Relaxed structures from a DFT study of an ordered monolayer of the alkene C13H26 (Si-H* + R-CH=CH2 → Si-CH2CH2R*, R = undecyl) on Si(111), with one H on each top Si atom

They can include metastable forms, forms that only their symmetry keeps from distorting, and reference structures, such as a clean host or a free molecule. Many lattices were held, and may come from another functional. Learned potentials proposed many of the starting structures, and made any amorphous part.

A slab (26 C, 58 H and 18 Si atoms), relaxed in rev-vdW-DF2 with the first 9 atoms held:
102
Lattice="-5.7655 3.3287 0 -5.7655 -3.3287 0 0 0 48" pbc="T T F"
H -3.844 -2.219 1
H -5.766 1.11 1
H -1.922 1.11 1
Si -3.844 -2.219 2.496
Si -5.766 1.11 2.496
Si -1.922 1.11 2.496
Si -7.687 0 3.28
Si -3.844 0 3.28
Si 0 0 3.28
Si -5.764 -3.322 5.634
Si -7.674 0.012 5.631
Si -3.853 -0.017 5.644
Si -9.593 -1.112 6.376
Si -1.913 -1.097 6.442
Si -5.786 -1.118 6.47
Si -9.568 -1.11 8.706
Si -1.909 -1.09 8.806
Si -5.801 -1.137 8.851
Si -9.603 1.092 9.522
Si -5.706 1.125 9.5
Si -1.985 1.101 9.695
H -5.527 1.18 10.997
C -9.531 1.052 11.425
H -7.548 0.182 11.531
C -2.333 1.058 11.621
H -7.568 1.917 11.628
H -4.292 -1.389 11.82
H -10.098 0.177 11.787
H -2.994 0.192 11.789
H -8.717 -1.393 11.863
C -8.113 1.023 11.965
H -0.49 0.115 12.219
H -6.218 -1.464 12.265
C -6.852 -2.332 12.513
H -6.071 0.089 13.544
C -8.044 0.954 13.479
H -6.082 1.835 13.56
H -8.58 0.056 13.838
H -2.833 -1.519 13.909
C -7.019 -2.368 14.049
C -6.605 0.955 13.97
H -7.603 -1.499 14.391
H -5.07 -1.503 14.377
H -10.836 0.081 14.364
H -1.836 0.076 14.352
C -5.64 -2.378 14.736
H -4.497 0.073 15.498
C -6.471 0.944 15.483
H -4.502 1.823 15.503
H -6.995 0.063 15.896
C -5.015 0.945 15.933
H -7.001 1.816 15.907
C -5.604 -2.387 16.274
H -3.63 -1.509 16.418
H -9.391 0.073 16.412
H -6.149 -1.514 16.671
H -0.379 0.063 16.662
C -4.166 -2.385 16.822
H -8.634 -1.506 17.444
H -2.862 0.073 17.436
C -4.84 0.941 17.445
H -5.354 0.063 17.873
C -3.377 0.944 17.876
H -5.36 1.814 17.878
H -7.816 0.074 18.411
C -9.801 0.939 18.353
H -7.825 1.822 18.418
H -4.564 -1.518 18.774
H -10.323 0.061 18.769
C -8.344 0.944 18.839
H -6.988 -1.504 19.392
H -1.214 0.075 19.382
C -3.193 0.94 19.39
H -3.704 0.06 19.818
C -1.731 0.945 19.824
H -3.713 1.811 19.825
H -6.18 0.079 20.36
C -8.165 0.939 20.365
H -6.192 1.827 20.371
H -2.919 -1.519 20.802
H -8.673 0.059 20.794
C -6.696 0.947 20.806
C -7.303 -2.39 21.339
H -5.339 -1.501 21.317
H -11.089 0.081 21.308
C -5.836 -2.381 21.757
H -7.819 -1.521 21.782
H -2.041 0.057 21.773
H -4.491 0.075 22.262
C -6.475 0.939 22.325
H -4.501 1.828 22.273
C -4.991 0.946 22.721
H -6.971 0.058 22.766
H -6.982 1.809 22.776
C -5.637 -2.387 23.269
H -4.569 -2.372 23.546
H -6.118 -1.517 23.736
H -0.324 0.05 23.724
C -4.719 0.939 24.227
H -3.634 0.952 24.425
H -5.131 0.043 24.714
H -5.155 1.816 24.727

A slab (26 C, 58 H and 18 Si atoms), relaxed in rev-vdW-DF2 with the first 9 atoms held:
102
Lattice="-5.7655 3.3287 0 -5.7655 -3.3287 0 0 0 48" pbc="T T F"
H -3.844 -2.219 1
H -5.766 1.11 1
H -1.922 1.11 1
Si -3.844 -2.219 2.496
Si -5.766 1.11 2.496
Si -1.922 1.11 2.496
Si -7.687 0 3.28
Si -3.844 0 3.28
Si 0 0 3.28
Si -7.682 0.001 5.638
Si -3.843 -0.005 5.636
Si -0.003 -0.001 5.636
Si -5.762 -1.114 6.44
Si -1.923 -1.11 6.44
Si -3.844 2.219 6.412
Si -9.587 -1.098 8.758
Si -5.764 -1.124 8.803
Si -7.697 2.212 8.803
Si -5.75 1.112 9.54
Si -3.851 -2.218 9.608
Si -1.919 1.093 9.581
H -5.742 1.121 11.056
C -7.848 -2.042 11.475
C -9.541 0.895 11.513
H -7.467 -1.02 11.668
H -10.024 -0.083 11.703
H -8.468 0.719 11.72
H -3.173 1.361 11.656
H -6.177 -3.077 12.449
H -3.852 -0.448 12.439
H -5.383 -1.285 12.453
H -1.904 -0.656 12.468
C -4.299 -1.444 12.562
C -1.5 0.365 12.552
C -3.969 -2.02 13.948
H -7.213 -1.308 13.922
C -1.864 0.993 13.903
H -2.962 1.143 13.924
H -10.159 0.286 14.007
H -8.638 1.158 14.006
H -5.52 -1.078 15.134
H -4.003 -0.204 15.132
C -4.428 -1.22 15.166
H -1.871 -0.743 15.206
H -0.353 0.134 15.204
C -1.446 0.273 15.18
H -7.241 -1.244 16.364
C -1.899 1.061 16.412
H -2.996 1.211 16.364
C -4.036 -1.897 16.486
H -10.225 0.408 16.514
H -8.704 1.286 16.513
C -4.481 -1.125 17.729
H -5.574 -0.982 17.699
H -4.061 -0.107 17.697
H -6.209 -3.045 17.812
H -1.961 -0.586 17.812
C -1.535 0.428 17.752
C -7.776 -2.072 18.946
H -7.351 -1.051 18.88
H -3.107 1.402 18.882
C -4.095 -1.791 19.052
H -10.283 0.515 19.096
H -8.762 1.395 19.093
H -5.647 -0.848 20.224
H -4.136 0.027 20.222
C -4.556 -0.991 20.273
C -1.656 0.643 20.299
H -6.33 -2.829 20.365
H -2.079 -0.372 20.366
H -7.476 -0.829 21.415
H -3.233 1.622 21.418
C -7.901 -1.851 21.485
C -4.188 -1.624 21.616
H -4.613 -2.645 21.677
H -3.091 -1.766 21.675
H -5.755 -0.654 22.747
H -4.244 0.22 22.743
C -4.664 -0.796 22.811
C -1.782 0.868 22.841
H -6.457 -2.604 22.906
H -2.204 -0.147 22.909
C -8.027 -1.625 24.027
H -7.601 -0.604 23.956
H -3.358 1.847 23.96
H -4.737 -2.423 24.244
H -3.214 -1.545 24.241
C -4.311 -1.403 24.17
C -4.797 -0.557 25.349
H -5.885 -0.415 25.269
H -4.374 0.456 25.267
H -6.582 -2.379 25.443
H -2.329 0.079 25.447
C -1.906 1.093 25.383
H -9.25 -1.274 26.548
H -7.715 -0.385 26.543
C -8.154 -1.397 26.566
C -4.45 -1.156 26.711
H -4.899 -2.156 26.835
H -3.36 -1.274 26.831
H -7.883 -1.857 27.529
H -4.811 -0.522 27.537

A slab (26 C, 58 H and 18 Si atoms), relaxed in rev-vdW-DF2 with the first 9 atoms held:
102
Lattice="-5.7655 3.3287 0 -5.7655 -3.3287 0 0 0 48" pbc="T T F"
H -3.844 -2.219 1
H -5.766 1.11 1
H -1.922 1.11 1
Si -3.844 -2.219 2.496
Si -5.766 1.11 2.496
Si -1.922 1.11 2.496
Si -7.687 0 3.28
Si -3.844 0 3.28
Si 0 0 3.28
Si -7.683 0.004 5.637
Si -3.841 -0.012 5.634
Si -0.014 -0.004 5.644
Si -5.764 -1.11 6.435
Si -3.843 2.213 6.393
Si -7.698 2.212 6.47
Si -9.577 -1.077 8.73
Si -5.73 -1.084 8.795
Si -1.927 -1.076 8.848
Si -5.728 1.147 9.541
Si -7.661 -2.155 9.582
Si -9.617 1.095 9.62
H -5.684 1.139 11.056
C -9.897 0.673 11.483
C -1.995 1.024 11.488
H -5.223 -2.811 11.554
H -9.468 -0.33 11.634
H -1.52 0.053 11.726
H -3.073 0.856 11.676
H -7.618 -0.259 12.287
H -4.087 -0.713 12.448
C -7.252 -1.274 12.506
H -6.155 -1.198 12.47
H -8.334 1.732 12.548
C -3.666 -1.724 12.598
C -7.725 -1.73 13.891
H -3.066 1.557 13.864
C -4.047 -2.206 14.001
H -1.641 0.548 14.028
H -5.145 -2.278 14.072
H -9.442 0.099 14.161
H -3.733 -0.239 14.788
H -7.354 0.148 14.942
C -3.506 -1.274 15.09
H -2.401 -1.34 15.103
C -7.279 -0.939 15.121
H -6.214 -1.133 15.296
H -2.696 0.966 16.239
C -8.087 -1.336 16.375
H -8.991 -0.708 16.449
C -4.064 -1.505 16.505
H -4.576 -2.485 16.553
H -4.849 -0.757 16.697
H -2.457 -0.507 17.575
H -8.119 1.073 17.612
H -6.562 -2.107 17.695
C -3.068 -1.42 17.662
C -7.303 -1.286 17.691
H -6.707 -0.354 17.742
H -3.023 1.037 18.911
H -4.473 -2.304 19.047
C -8.16 -1.387 18.953
C -3.802 -1.423 19.004
H -8.87 -0.545 18.989
H -4.48 -0.547 19.042
H -6.638 -2.282 20.209
C -7.316 -1.406 20.23
C -2.909 -1.416 20.24
H -6.643 -0.525 20.235
H -2.246 -0.535 20.22
H -7.998 1.043 20.221
H -4.392 -2.302 21.542
C -8.127 -1.424 21.525
C -3.718 -1.423 21.537
H -3.028 1.028 21.534
H -8.801 -0.551 21.551
H -4.395 -0.545 21.552
H -6.575 -2.312 22.744
C -7.248 -1.432 22.776
C -2.866 -1.429 22.804
H -6.572 -0.555 22.754
H -2.199 -0.551 22.806
H -7.958 1.027 22.793
H -4.372 -2.323 24.072
C -8.024 -1.437 24.096
C -3.703 -1.441 24.082
H -8.681 -0.554 24.142
H -4.379 -0.564 24.084
H -2.939 1.025 24.123
H -6.447 -2.357 25.241
C -7.098 -1.466 25.313
H -6.41 -0.602 25.259
C -2.873 -1.445 25.365
H -2.215 -0.563 25.375
H -7.958 1.018 25.356
C -3.727 -1.468 26.633
H -4.368 -2.365 26.666
C -7.811 -1.462 26.664
H -4.394 -0.591 26.681
H -2.763 1.037 26.745
H -8.372 -0.531 26.823
H -7.092 -1.562 27.493
H -3.105 -1.466 27.542

A slab (6 H and 18 Si atoms), relaxed in rev-vdW-DF2 with the first 9 atoms held:
24
Lattice="-5.7655 3.3287 0 -5.7655 -3.3287 0 0 0 48" pbc="T T F"
H -3.844 -2.219 1
H -5.766 1.11 1
H -1.922 1.11 1
Si -3.844 -2.219 2.496
Si -5.766 1.11 2.496
Si -1.922 1.11 2.496
Si -7.687 0 3.28
Si -3.844 0 3.28
Si 0 0 3.28
Si -5.765 -3.328 5.637
Si -7.687 0.001 5.637
Si -3.844 0 5.637
Si -5.766 -1.109 6.433
Si -1.922 -1.109 6.433
Si -3.843 2.219 6.431
Si -5.765 -1.109 8.792
Si -1.922 -1.109 8.791
Si -3.843 2.219 8.789
Si -9.609 1.109 9.561
Si -5.764 1.111 9.561
Si -1.922 1.11 9.561
H -7.688 -2.218 11.069
H -9.607 1.109 11.069
H -5.764 1.111 11.069

A slab (26 C, 60 H and 24 Si atoms), relaxed in rev-vdW-DF2 with the first 12 atoms held:
110
Lattice="-3.8437 6.6574 0 -5.7655 -3.3287 0 0 0 48" pbc="T T F"
H -3.844 -2.219 1
H -5.766 1.11 1
H -1.922 1.11 1
H -3.844 4.438 1
Si -3.844 -2.219 2.496
Si -5.766 1.11 2.496
Si -1.922 1.11 2.496
Si -3.844 4.438 2.496
Si -3.844 0 3.28
Si 0 0 3.28
Si -5.766 3.329 3.28
Si -1.922 3.329 3.28
Si -7.689 0.005 5.644
Si -3.843 0.008 5.632
Si -9.603 3.325 5.632
Si -5.764 3.327 5.645
Si -5.759 -1.113 6.41
Si -1.922 -1.101 6.416
Si -7.686 2.225 6.457
Si -3.839 2.219 6.455
Si -5.775 -1.152 8.756
Si -1.963 -1.097 8.765
Si -7.705 2.222 8.83
Si -3.851 2.204 8.827
Si -5.782 1.064 9.546
Si -3.849 -2.212 9.615
Si -1.918 1.106 9.614
Si -3.89 4.445 9.551
H -5.776 1.015 11.057
H -3.926 4.466 11.063
C -3.698 -2.03 11.526
C -1.674 1.179 11.521
H -6.612 -1.432 11.661
H -6.546 5.078 11.681
H -1.276 0.198 11.848
H -4.426 -1.263 11.853
H -6.966 2.599 12.06
H -3.228 2.582 12.096
H -3.69 0.89 12.297
H -8.683 2.942 12.295
C -2.848 1.594 12.417
C -7.673 3.378 12.405
H -6.211 -0.889 13.618
H -5.741 5.034 13.574
H -7.435 0.358 13.883
C -2.457 1.666 13.901
H -5.261 3.359 13.867
C -7.405 3.672 13.889
H -4.279 -2.218 14.242
C -7.115 -0.653 14.21
H -2.135 0.662 14.242
C -5.98 4.143 14.183
H -3.353 1.919 14.499
H -7.614 2.762 14.482
H -4.223 5.978 15.292
H -4.663 -0.046 15.355
H -5.755 1.317 15.625
H -3.591 4.355 15.589
C -6.721 -0.62 15.687
C -5.75 4.492 15.653
C -4.364 5.076 15.92
H -6.479 -1.65 16.02
H -2.676 -1.436 15.978
C -5.525 0.288 15.967
H -1.818 3.028 16.301
H -5.902 3.595 16.282
H -8.429 3.661 17.037
H -3.034 0.805 17.112
H -7.734 2.056 17.279
H -4.074 2.215 17.331
C -5.116 0.322 17.439
C -4.128 5.437 17.387
C -8.527 2.739 17.643
H -1.078 -0.526 17.726
C -3.887 1.188 17.706
H -4.919 -0.711 17.789
H -5.965 0.687 18.049
H -4.237 4.529 18.01
H -1.403 1.708 18.825
H -6.829 4.644 18.752
H -6.112 3.043 18.943
H -2.425 3.133 19.024
C -8.266 3.07 19.113
C -3.486 1.257 19.18
C -6.9 3.711 19.345
C -2.245 2.113 19.42
H -5.216 -2.911 19.487
H -3.306 0.232 19.562
H -8.347 2.147 19.719
H -4.331 1.655 19.776
H -5.188 5.606 20.415
H -5.516 -0.692 20.478
H -4.45 4.013 20.57
H -6.52 0.743 20.681
C -6.596 4.019 20.811
C -1.826 2.208 20.887
C -5.226 4.671 21.005
C -6.337 -0.27 21.087
H -3.537 -1.973 21.222
H -1.648 1.191 21.287
H -6.648 3.084 21.404
H -2.658 2.63 21.485
C -5.893 -0.168 22.545
C -4.888 4.968 22.464
H -4.98 0.441 22.649
H -3.9 5.447 22.561
H -1.791 -1.014 22.914
H -5.678 -1.166 22.964
H -4.873 4.043 23.064
H -6.678 0.292 23.168

A slab (8 H and 24 Si atoms), relaxed in rev-vdW-DF2 with the first 12 atoms held:
32
Lattice="-3.8437 6.6574 0 -5.7655 -3.3287 0 0 0 48" pbc="T T F"
H -3.844 -2.219 1
H -5.766 1.11 1
H -1.922 1.11 1
H -3.844 4.438 1
Si -3.844 -2.219 2.496
Si -5.766 1.11 2.496
Si -1.922 1.11 2.496
Si -3.844 4.438 2.496
Si -3.844 0 3.28
Si 0 0 3.28
Si -5.766 3.329 3.28
Si -1.922 3.329 3.28
Si -3.845 0 5.638
Si -5.766 3.329 5.638
Si -1.924 3.329 5.638
Si -3.843 6.656 5.638
Si -5.766 -1.109 6.436
Si -1.92 -1.108 6.434
Si -7.684 2.221 6.435
Si -3.843 2.221 6.435
Si -5.764 -1.111 8.794
Si -7.685 2.218 8.794
Si -3.84 2.218 8.793
Si -5.764 5.546 8.794
Si -5.761 1.11 9.567
Si -1.919 1.109 9.568
Si -7.684 4.438 9.566
Si -3.84 4.438 9.567
H -5.757 1.106 11.075
H -1.922 1.106 11.075
H -7.684 4.436 11.074
H -3.837 4.435 11.075

A slab (26 C, 60 H and 24 Si atoms), relaxed in rev-vdW-DF2 with the first 12 atoms held:
110
Lattice="7.6873 0 0 3.8437 6.6574 0 0 0 48" pbc="T T F"
H 1.922 1.11 1
H 5.766 1.11 1
H 3.844 4.438 1
H 7.687 4.438 1
Si 1.922 1.11 2.496
Si 5.766 1.11 2.496
Si 3.844 4.438 2.496
Si 7.687 4.438 2.496
Si 0 0 3.28
Si 3.844 0 3.28
Si 1.922 3.329 3.28
Si 5.766 3.329 3.28
Si 7.676 0.004 5.643
Si 5.772 3.322 5.63
Si 9.598 3.333 5.642
Si 7.695 6.651 5.63
Si 3.841 2.217 6.391
Si 5.764 5.545 6.391
Si 7.684 2.218 6.465
Si 9.607 5.547 6.465
Si 3.841 2.213 8.73
Si 5.764 5.541 8.73
Si 7.668 2.236 8.841
Si 9.589 5.565 8.842
Si 1.935 1.094 9.509
Si 3.856 4.424 9.509
Si 5.725 1.138 9.616
Si 7.648 4.466 9.616
H 2.063 1.024 11.011
H 3.985 4.353 11.01
C 5.627 1.14 11.534
C 7.549 4.468 11.533
H 9.268 3.154 11.556
H 11.188 6.481 11.555
H 4.808 0.455 11.824
H 6.729 3.784 11.824
H 5.331 2.141 11.899
H 7.252 5.47 11.898
H 7.714 1.475 12.003
H 9.634 4.806 12.007
C 6.959 0.682 12.139
C 8.88 4.011 12.141
H 2.597 2.007 13.266
H 4.514 5.331 13.265
C 6.936 0.254 13.609
C 8.856 3.581 13.61
H 1.409 0.181 13.795
H 7.992 2.913 13.789
H 3.327 3.517 13.803
H 9.914 6.247 13.791
C 2.462 2.848 13.976
C 4.385 6.174 13.973
H 6.788 1.131 14.269
H 8.702 4.457 14.271
H 3.727 0.584 14.9
H 5.65 3.915 14.901
H 4.658 1.983 15.434
C 2.515 2.301 15.4
H 6.58 5.314 15.436
C 4.438 5.632 15.398
C 3.734 1.41 15.641
H 1.594 1.725 15.609
C 5.656 4.741 15.641
H 3.516 5.057 15.609
H 2.515 3.137 16.128
H 4.438 6.47 16.123
H 6.854 2.386 16.544
H 8.776 5.714 16.542
H 5.926 0.425 17.042
H 7.846 3.755 17.044
C 3.798 0.828 17.051
C 5.719 4.157 17.051
H 2.857 0.29 17.269
C 6.905 3.22 17.273
H 4.777 3.618 17.267
C 8.828 6.547 17.271
H 3.844 1.654 17.787
H 5.762 4.983 17.787
H 8.089 0.874 18.175
H 10.02 4.205 18.17
H 1.412 2.233 18.663
C 6.976 2.651 18.691
H 3.336 5.566 18.667
C 8.899 5.977 18.688
C 8.157 1.706 18.903
H 6.033 2.122 18.922
C 10.082 5.035 18.902
H 7.957 5.445 18.918
H 5.113 0.152 19.418
H 7.036 3.484 19.419
H 3.543 2.667 19.75
H 5.463 5.998 19.754
H 2.666 0.666 20.249
H 4.589 3.995 20.243
C 8.241 1.129 20.317
C 10.164 4.455 20.314
C 1.719 0.155 20.496
C 3.643 3.482 20.491
H 7.291 0.617 20.561
H 9.215 3.94 20.555
H 8.332 1.954 21.049
H 10.252 5.278 21.049
C 3.732 2.886 21.895
C 5.648 6.217 21.899
H 4.555 2.157 21.975
H 6.469 5.486 21.982
H 2.799 2.369 22.164
H 4.713 5.702 22.168
H 1.978 0.341 22.656
H 3.904 3.667 22.652

A slab (26 C, 60 H and 24 Si atoms), relaxed in rev-vdW-DF2 with the first 12 atoms held:
110
Lattice="-3.8437 6.6574 0 -5.7655 -3.3287 0 0 0 48" pbc="T T F"
H -3.844 -2.219 1
H -5.766 1.11 1
H -1.922 1.11 1
H -3.844 4.438 1
Si -3.844 -2.219 2.496
Si -5.766 1.11 2.496
Si -1.922 1.11 2.496
Si -3.844 4.438 2.496
Si -3.844 0 3.28
Si 0 0 3.28
Si -5.766 3.329 3.28
Si -1.922 3.329 3.28
Si -3.839 0.004 5.639
Si -0.004 0.002 5.636
Si -5.752 3.33 5.64
Si -1.932 3.324 5.638
Si -5.764 -1.102 6.413
Si -1.922 -1.108 6.448
Si -7.679 2.223 6.4
Si -3.843 2.212 6.476
Si -7.676 2.219 8.741
Si -5.794 -1.101 8.759
Si -1.928 -1.108 8.815
Si -3.854 2.186 8.857
Si -3.872 -2.226 9.531
Si -3.819 4.449 9.534
Si -5.809 1.093 9.62
Si -1.901 1.099 9.625
H -7.751 4.383 11.044
H -3.724 4.556 11.036
C -5.923 1.092 11.543
C -1.634 1.167 11.524
H -6.303 -2.077 11.642
H -4.206 2.366 11.745
H -6.99 1.045 11.833
H -5.731 3.238 11.819
H -5.452 0.164 11.92
H -2.045 2.128 11.884
H -1.627 -0.923 12.065
H -3.215 -0.17 12.221
C -5.23 2.311 12.157
C -2.136 0.004 12.388
H -3.104 3.099 13.562
C -5.109 2.332 13.685
H -6.066 -1.643 13.786
H -9.334 3.343 13.808
H -4.321 4.351 13.781
C -1.892 0.22 13.893
H -4.833 1.321 14.046
C -4.034 3.336 14.116
C -0.481 0.696 14.249
H -6.083 2.571 14.152
H -2.614 0.963 14.278
H -2.113 -0.722 14.431
H -7.336 0.26 15.348
H -8.21 1.79 15.446
H -4.655 -0.83 15.598
C -3.703 3.364 15.608
H -7.694 4.254 15.615
C -6.011 -2.504 15.754
C -2.393 4.103 15.885
H -3.625 2.327 15.992
C -4.678 -1.829 16.08
H -1.069 1.413 16.203
H -4.53 3.833 16.175
H -4.136 6.486 16.233
H -5.664 1.056 17.102
H -6.512 2.603 17.15
H -3.131 0.062 17.389
C -7.805 0.884 17.367
H -6.108 5.181 17.386
C -4.41 -1.672 17.576
C -6.479 1.6 17.619
H -2.002 3.199 17.814
C -3.104 -0.937 17.87
H -2.852 4.745 17.9
H -5.253 -1.128 18.044
H -8.236 3.988 18.056
H -3.997 1.953 18.832
H -4.871 3.486 18.854
H -1.544 0.973 19.125
C -6.133 1.749 19.101
H -4.507 6.101 19.115
C -4.82 2.492 19.34
C -2.801 -0.771 19.358
C -1.496 -0.021 19.615
H -6.083 0.748 19.573
H -6.955 2.283 19.618
H -3.637 -0.237 19.849
H -6.599 4.89 19.84
H -2.344 2.885 20.514
H -3.224 4.411 20.522
H -5.676 -1.429 20.808
C -4.471 2.673 20.817
H -8.641 3.699 20.792
C -3.158 3.429 21.027
C -1.158 0.161 21.094
C -5.611 -2.414 21.309
H -4.41 1.682 21.309
H -5.294 3.213 21.327
H -1.983 0.702 21.597
H -4.945 5.828 21.585
C -2.795 3.632 22.496
H -7.609 0.849 22.606
C -5.242 -2.218 22.777
H -4.289 -1.676 22.885
H -2.691 2.666 23.017
H -3.575 4.207 23.023
H -6.017 -1.642 23.308
H -8.979 3.47 23.292

A slab (8 H and 24 Si atoms), relaxed in rev-vdW-DF2 with the first 12 atoms held:
32
Lattice="7.6873 0 0 3.8437 6.6574 0 0 0 48" pbc="T T F"
H 1.922 1.11 1
H 5.766 1.11 1
H 3.844 4.438 1
H 7.687 4.438 1
Si 1.922 1.11 2.496
Si 5.766 1.11 2.496
Si 3.844 4.438 2.496
Si 7.687 4.438 2.496
Si 0 0 3.28
Si 3.844 0 3.28
Si 1.922 3.329 3.28
Si 5.766 3.329 3.28
Si 0 0 5.636
Si 3.844 0 5.636
Si 1.922 3.329 5.636
Si 5.766 3.328 5.636
Si 3.844 2.219 6.429
Si 7.688 2.219 6.429
Si 5.766 5.548 6.429
Si 9.61 5.548 6.429
Si 3.844 2.218 8.787
Si 7.689 2.218 8.787
Si 5.766 5.547 8.786
Si 9.61 5.547 8.787
Si 1.923 1.108 9.556
Si 5.766 1.109 9.555
Si 3.845 4.437 9.556
Si 7.688 4.438 9.555
H 1.923 1.108 11.064
H 5.765 1.109 11.063
H 3.845 4.438 11.063
H 7.688 4.439 11.063

A slab (26 C, 62 H and 30 Si atoms), relaxed in rev-vdW-DF2 with the first 15 atoms held:
118
Lattice="-7.6874 6.6574 0 -5.7655 -3.3287 0 0 0 48" pbc="T T F"
H -3.844 -2.219 1
H -9.609 1.11 1
H -5.766 1.11 1
H -1.922 1.11 1
H -7.687 4.438 1
Si -3.844 -2.219 2.496
Si -9.609 1.11 2.496
Si -5.766 1.11 2.496
Si -1.922 1.11 2.496
Si -7.687 4.438 2.496
Si -7.687 0 3.28
Si -3.844 0 3.28
Si 0 0 3.28
Si -9.609 3.329 3.28
Si -5.766 3.329 3.28
Si -7.697 -0.006 5.64
Si -3.841 0.007 5.637
Si -9.615 3.324 5.641
Si -5.763 3.33 5.637
Si -7.686 6.651 5.63
Si -5.762 -1.113 6.404
Si -11.539 2.216 6.447
Si -7.681 2.218 6.416
Si -9.606 5.548 6.424
Si -3.854 2.219 6.464
Si -5.751 -1.093 8.748
Si -11.547 2.221 8.815
Si -7.654 2.227 8.763
Si -3.862 2.228 8.842
Si -9.582 5.551 8.777
Si -3.831 -2.2 9.532
Si -1.905 1.123 9.529
Si -9.588 1.151 9.539
Si -5.774 1.085 9.623
Si -7.692 4.423 9.616
H -3.815 -2.173 11.04
H -1.885 1.127 11.037
H -9.567 1.244 11.044
C -6.006 0.817 11.513
C -7.856 4.293 11.519
H -6.572 -0.133 11.575
H -8.831 3.797 11.686
H -7.826 6.489 11.682
H -3.765 2.555 11.804
H -6.697 1.595 11.882
H -7.094 3.575 11.873
H -3.999 0.096 12.024
C -7.745 5.601 12.335
C -4.783 0.757 12.441
H -11.348 2.242 12.425
C -4.203 2.139 12.729
H -5.031 2.824 13
H -8.598 5.677 13.037
C -12.203 2.358 13.122
H -4.422 -2.145 13.188
H -8.089 0.757 13.256
H -5.092 0.293 13.398
H -2.271 1.577 13.542
C -3.155 2.177 13.839
H -6.379 4.829 13.822
C -12.049 3.664 13.897
H -9.889 3.557 14
C -8.485 0.276 14.169
H -9.375 0.871 14.454
H -5.218 -2.871 14.59
H -2.859 -0.755 14.58
H -6.485 2.183 14.617
H -3.562 1.695 14.75
C -10.74 3.755 14.682
H -6.581 -0.286 15.032
C -7.445 0.361 15.283
C -2.856 -1.545 15.355
H -10.71 2.953 15.446
C -6.951 1.785 15.54
H -8.388 4.983 15.527
H -7.817 2.443 15.748
H -3.724 -1.329 16.01
H -1.36 0.703 16.004
H -4.956 3.682 16.048
H -7.871 -0.054 16.217
C -9.257 5.216 16.174
H -5.092 1.212 16.486
C -5.955 1.876 16.695
C -1.376 -0.062 16.805
H -12.677 3.15 17.021
C -5.449 3.293 16.959
H -9.26 4.443 16.968
H -6.312 3.962 17.144
H -5.675 -1.124 17.434
H -2.257 0.18 17.432
H -9.223 1.84 17.481
C -0.107 0.065 17.647
H -6.426 1.476 17.614
H -3.622 2.7 17.957
C -4.479 3.379 18.138
C -5.695 -1.871 18.251
C -9.724 1.463 18.394
H -3.547 -1.992 18.489
H -7.808 5.966 18.456
H -10.58 2.143 18.573
H -4.217 0.405 18.816
H -6.582 -1.623 18.866
H -7.708 3.35 18.914
C -4.432 -1.723 19.099
H -4.979 3.001 19.051
H -7.905 0.864 19.397
C -8.754 1.552 19.573
C -4.245 -0.311 19.657
C -8.232 2.97 19.807
H -4.458 -2.451 19.933
H -2.081 -0.415 19.918
H -9.06 3.664 20.025
H -5.132 -0.036 20.258
C -2.981 -0.158 20.501
H -9.259 1.186 20.486
H -7.527 3.013 20.652
H -2.859 0.875 20.865
H -3.006 -0.823 21.38
